Relaxed structures from a DFT study of an α-In2Se3-type monolayer of In2S3

They can include metastable forms, forms that only their symmetry keeps from distorting, and reference structures, such as a clean host or a free molecule. Many lattices were held, and may come from another functional.

A free-standing sheet (2 In and 3 S atoms), relaxed in r2SCAN+rVV10:
5
Lattice="3.3512 -1.9348 0 3.3512 1.9348 0 0 0 21" pbc="T T F"
S 5.48 0 7.497
In 0.995 0 8.676
S 2.784 0 10.514
In 5.445 0 12.311
S 0.935 0 13.502

A free-standing sheet (2 In and 3 S atoms), relaxed in r2SCAN+rVV10:
5
Lattice="3.3512 -1.9348 0 3.3512 1.9348 0 0 0 21" pbc="T T F"
S 2.681 0 7.321
In 4.915 0 8.466
S 4.915 0 10.85
In 2.681 0 12.479
S 0.447 0 13.679

A free-standing sheet (2 In and 3 S atoms), relaxed in r2SCAN+rVV10 with the lattice free:
5
Lattice="3.2886 -1.8987 0 3.2886 1.8987 0 0 0 21" pbc="T T F"
S 5.262 0 7.491
In 0.877 0 8.715
S 3.069 0 10.5
In 5.262 0 12.285
S 0.877 0 13.509

A free-standing sheet (2 In and 3 S atoms), relaxed in r2SCAN+rVV10 with the lattice free:
5
Lattice="3.3461 -1.9319 0 3.3048 1.8604 0 0 0 21" pbc="T T F"
S 5.377 -0.116 7.465
In 0.932 -0.118 8.679
S 2.807 0.138 10.5
In 5.437 -0.042 12.321
S 0.966 -0.029 13.535

A free-standing sheet (2 In and 3 S atoms), relaxed in r2SCAN+rVV10 with the lattice free:
5
Lattice="3.3352 -1.8896 0 3.3352 1.8896 0 0 0 21" pbc="T T F"
S 5.41 0 7.467
In 0.935 0 8.68
S 2.786 0 10.498
In 5.466 0 12.32
S 0.967 0 13.535

A free-standing sheet (2 In and 3 S atoms), relaxed in r2SCAN+rVV10 with the lattice free:
5
Lattice="3.3526 -1.9356 0 3.3526 1.9356 0 0 0 21" pbc="T T F"
S 2.682 0 7.322
In 4.917 0 8.466
S 4.917 0 10.85
In 2.682 0 12.478
S 0.447 0 13.678

A free-standing sheet (2 In and 3 S atoms), relaxed in r2SCAN:
5
Lattice="3.3677 -1.9444 0 3.3677 1.9444 0 0 0 21" pbc="T T F"
S 5.388 0 7.546
In 0.898 0 8.723
S 3.143 0 10.5
In 5.388 0 12.277
S 0.898 0 13.454

A free-standing sheet (2 In and 3 S atoms), relaxed in r2SCAN:
5
Lattice="3.3677 -1.9444 0 3.3677 1.9444 0 0 0 21" pbc="T T F"
S 0 0 7.333
In 2.245 0 8.468
S 2.245 0 10.855
In 4.49 0 12.486
S 0 0 13.679

A free-standing sheet (2 In and 3 S atoms), relaxed in r2SCAN:
5
Lattice="3.3677 -1.9444 0 3.3677 1.9444 0 0 0 21" pbc="T T F"
S 5.552 0 7.488
In 1.04 0 8.655
S 2.76 0 10.526
In 5.451 0 12.323
S 0.914 0 13.507

A free-standing sheet (2 In and 3 S atoms), relaxed in r2SCAN:
5
Lattice="3.3677 -1.9444 0 3.3677 1.9444 0 0 0 21" pbc="T T F"
S 2.694 0 7.327
In 4.939 0 8.462
S 4.939 0 10.85
In 2.694 0 12.48
S 0.449 0 13.672

A free-standing sheet (2 In and 3 S atoms), relaxed in r2SCAN with the lattice free:
5
Lattice="3.3021 -1.9065 0 3.3021 1.9065 0 0 0 21" pbc="T T F"
S 5.283 0 7.493
In 0.881 0 8.71
S 3.082 0 10.5
In 5.283 0 12.29
S 0.881 0 13.507

A free-standing sheet (2 In and 3 S atoms), relaxed in r2SCAN with the lattice free:
5
Lattice="3.3686 -1.9449 0 3.3211 1.8626 0 0 0 21" pbc="T T F"
S 5.413 -0.129 7.464
In 0.941 -0.13 8.669
S 2.798 0.149 10.5
In 5.48 -0.049 12.331
S 0.977 -0.033 13.536

A free-standing sheet (2 In and 3 S atoms), relaxed in r2SCAN with the lattice free:
5
Lattice="3.3541 -1.898 0 3.3541 1.898 0 0 0 21" pbc="T T F"
S 5.465 0 7.465
In 0.961 0 8.667
S 2.771 0 10.503
In 5.493 0 12.329
S 0.963 0 13.536

A free-standing sheet (2 In and 3 S atoms), relaxed in r2SCAN with the lattice free:
5
Lattice="3.369 -1.9451 0 3.369 1.9451 0 0 0 21" pbc="T T F"
S 2.695 0 7.328
In 4.941 0 8.462
S 4.941 0 10.85
In 2.695 0 12.48
S 0.449 0 13.671

A free-standing sheet (2 In and 3 S atoms), relaxed in r2SCAN:
5
Lattice="3.3677 -1.9444 0 3.3677 1.9444 0 0 0 21" pbc="T T F"
S 5.485 -0.008 7.496
In 0.985 -0.048 8.672
S 2.819 0.187 10.5
In 5.473 -0.051 12.328
S 0.953 -0.08 13.504

A free-standing sheet (2 In and 3 S atoms), relaxed in r2SCAN while held at one point of the path of reversal:
5
Lattice="3.3677 -1.9444 0 3.3677 1.9444 0 0 0 21" pbc="T T F"
S 5.484 -0.009 7.501
In 0.984 -0.048 8.677
S 2.819 0.186 10.505
In 5.474 -0.051 12.332
S 0.954 -0.077 13.509

A free-standing sheet (2 In and 3 S atoms), relaxed in PBEsol:
5
Lattice="3.3435 -1.9304 0 3.3435 1.9304 0 0 0 21" pbc="T T F"
S 5.452 0 7.51
In 0.975 0 8.695
S 2.783 0 10.51
In 5.446 0 12.294
S 0.947 0 13.491

A free-standing sheet (2 In and 3 S atoms), relaxed in PBEsol:
5
Lattice="3.3435 -1.9304 0 3.3435 1.9304 0 0 0 21" pbc="T T F"
S 2.675 0 7.325
In 4.904 0 8.478
S 4.904 0 10.865
In 2.675 0 12.468
S 0.446 0 13.675

A free-standing sheet (2 In and 3 S atoms), relaxed in PBEsol with the lattice free:
5
Lattice="3.2781 -1.8926 0 3.2781 1.8926 0 0 0 21" pbc="T T F"
S 5.245 0 7.496
In 0.874 0 8.729
S 3.06 0 10.5
In 5.245 0 12.271
S 0.874 0 13.504

A free-standing sheet (2 In and 3 S atoms), relaxed in PBEsol with the lattice free:
5
Lattice="3.3387 -1.9276 0 3.2953 1.8524 0 0 0 21" pbc="T T F"
S 5.364 -0.12 7.472
In 0.928 -0.121 8.692
S 2.798 0.137 10.5
In 5.425 -0.042 12.308
S 0.965 -0.029 13.528

A free-standing sheet (2 In and 3 S atoms), relaxed in PBEsol with the lattice free:
5
Lattice="3.3279 -1.8824 0 3.3279 1.8824 0 0 0 21" pbc="T T F"
S 5.392 0 7.475
In 0.924 0 8.695
S 2.78 0 10.495
In 5.462 0 12.306
S 0.972 0 13.528

A free-standing sheet (2 In and 3 S atoms), relaxed in PBEsol with the lattice free:
5
Lattice="3.3455 -1.9315 0 3.3455 1.9315 0 0 0 21" pbc="T T F"
S 2.676 0 7.326
In 4.907 0 8.478
S 4.907 0 10.865
In 2.676 0 12.468
S 0.446 0 13.673

A free-standing sheet (2 In and 3 S atoms), relaxed in LDA:
5
Lattice="3.3128 -1.9126 0 3.3128 1.9126 0 0 0 21" pbc="T T F"
S 5.39 0 7.533
In 0.956 0 8.716
S 2.778 0 10.507
In 5.394 0 12.275
S 0.94 0 13.468

A free-standing sheet (2 In and 3 S atoms), relaxed in LDA:
5
Lattice="3.3128 -1.9126 0 3.3128 1.9126 0 0 0 21" pbc="T T F"
S 2.65 0 7.342
In 4.859 0 8.491
S 4.859 0 10.863
In 2.65 0 12.453
S 0.442 0 13.658

A free-standing sheet (2 In and 3 S atoms), relaxed in LDA with the lattice free:
5
Lattice="3.2512 -1.8771 0 3.2512 1.8771 0 0 0 21" pbc="T T F"
S 5.202 0 7.516
In 0.867 0 8.744
S 3.034 0 10.5
In 5.202 0 12.256
S 0.867 0 13.484

A free-standing sheet (2 In and 3 S atoms), relaxed in LDA with the lattice free:
5
Lattice="3.3051 -1.9082 0 3.2666 1.8416 0 0 0 21" pbc="T T F"
S 5.312 -0.107 7.494
In 0.918 -0.107 8.711
S 2.791 0.128 10.5
In 5.363 -0.04 12.289
S 0.95 -0.029 13.506

A free-standing sheet (2 In and 3 S atoms), relaxed in LDA with the lattice free:
5
Lattice="3.2971 -1.8671 0 3.2971 1.8671 0 0 0 21" pbc="T T F"
S 5.334 0 7.498
In 0.909 0 8.715
S 2.773 0 10.493
In 5.407 0 12.288
S 0.963 0 13.506

A free-standing sheet (2 In and 3 S atoms), relaxed in LDA with the lattice free:
5
Lattice="3.315 -1.9139 0 3.315 1.9139 0 0 0 21" pbc="T T F"
S 2.652 0 7.344
In 4.862 0 8.491
S 4.862 0 10.864
In 2.652 0 12.453
S 0.442 0 13.656

A free-standing sheet (6 In and 9 S atoms), loosely relaxed in r2SCAN+rVV10:
15
Lattice="10.0536 -5.8044 0 3.3512 1.9348 0 0 0 21" pbc="T T F"
S 12.001 -4.002 7.542
S 8.749 -2.069 7.479
S 5.493 -0.039 7.502
In 4.376 -2.037 8.627
In 0.873 -0.144 8.674
In 7.594 -3.972 8.752
S 9.528 -3.749 10.511
S 6.119 -1.939 10.495
S 3.248 0.348 10.543
In 8.79 -1.958 12.298
In 5.188 -0.15 12.315
In 12.287 -3.799 12.366
S 7.638 -3.89 13.508
S 4.09 -2.087 13.47
S 1.097 0.047 13.523

A free-standing sheet (4 In and 6 S atoms), loosely relaxed in r2SCAN+rVV10:
10
Lattice="3.3512 -1.9348 0 6.7024 3.8696 0 0 0 21" pbc="T T F"
S 5.212 -0.004 7.501
S 8.819 1.789 7.518
In 1.032 -0.146 8.692
In 4.079 1.955 8.672
S 3.098 0.313 10.485
S 6.786 2.054 10.497
In 5.379 -0.165 12.333
In 8.654 1.815 12.297
S 0.821 -0.09 13.496
S 4.302 1.781 13.497
